Relaxed surfaces of SbScO3 (R-3)

Miller indices refer to the conventional cell with roughly a = 5.3 Å, c = 19.1 Å. A slab's termination, or an adsorbate's site, needn't be the most stable one. Unless it was free, the lattice is the bulk crystal's, which may come from another functional.

A (0001) slab (12 O, 4 Sb and 4 Sc atoms), relaxed in r2SCAN:
20
Lattice="5.2836 0 0 -2.6418 4.5757 0 0 0 26.0973" pbc="T T F"
Sb 0 0 7.451
O -0.868 1.504 8.391
O 1.773 3.072 8.391
O -0.905 4.575 8.391
Sc 2.642 1.525 9.517
Sc 0 3.05 9.522
O 3.547 0.001 10.648
O 0.87 1.504 10.648
O 3.509 3.071 10.648
Sb 0 0 11.589
Sb 0 3.05 14.509
O -0.87 1.547 15.45
O 1.737 3.049 15.45
O -0.867 4.555 15.45
Sc 0 0 16.575
Sc 2.642 1.525 16.581
O 0.868 1.546 17.707
O -1.736 3.051 17.707
O 0.869 4.554 17.707
Sb 0 3.05 18.646
